Relaxed crystal structures

Hf2Ni (Pnma), relaxed in r2SCAN:
{"group": "Pnma", "cell": {"a": 6.397, "b": 4.402, "c": 7.736}, "sites": [["Hf", "4c", 0.9846, 0.25, 0.1738], ["Hf", "4c", 0.3464, 0.25, 0.9157], ["Ni", "4c", 0.2434, 0.25, 0.5922]]}

ZrTaNi (Pnma), relaxed in r2SCAN:
{"group": "Pnma", "cell": {"a": 7.027, "b": 4.017, "c": 7.375}, "sites": [["Zr", "4c", 0.9821, 0.25, 0.1701], ["Ta", "4c", 0.3478, 0.25, 0.9274], ["Ni", "4c", 0.2106, 0.25, 0.6158]]}

ZrNbNi (Pnma), relaxed in r2SCAN:
{"group": "Pnma", "cell": {"a": 7.132, "b": 3.745, "c": 7.738}, "sites": [["Zr", "4c", 0.9697, 0.25, 0.1679], ["Nb", "4c", 0.3605, 0.25, 0.9443], ["Ni", "4c", 0.2443, 0.25, 0.6383]]}

HfZrNi (Pnma), relaxed in r2SCAN:
{"group": "Pnma", "cell": {"a": 6.968, "b": 4.363, "c": 7.375}, "sites": [["Zr", "4c", 0.9683, 0.25, 0.1623], ["Hf", "4c", 0.3551, 0.25, 0.9137], ["Ni", "4c", 0.2214, 0.25, 0.5926]]}
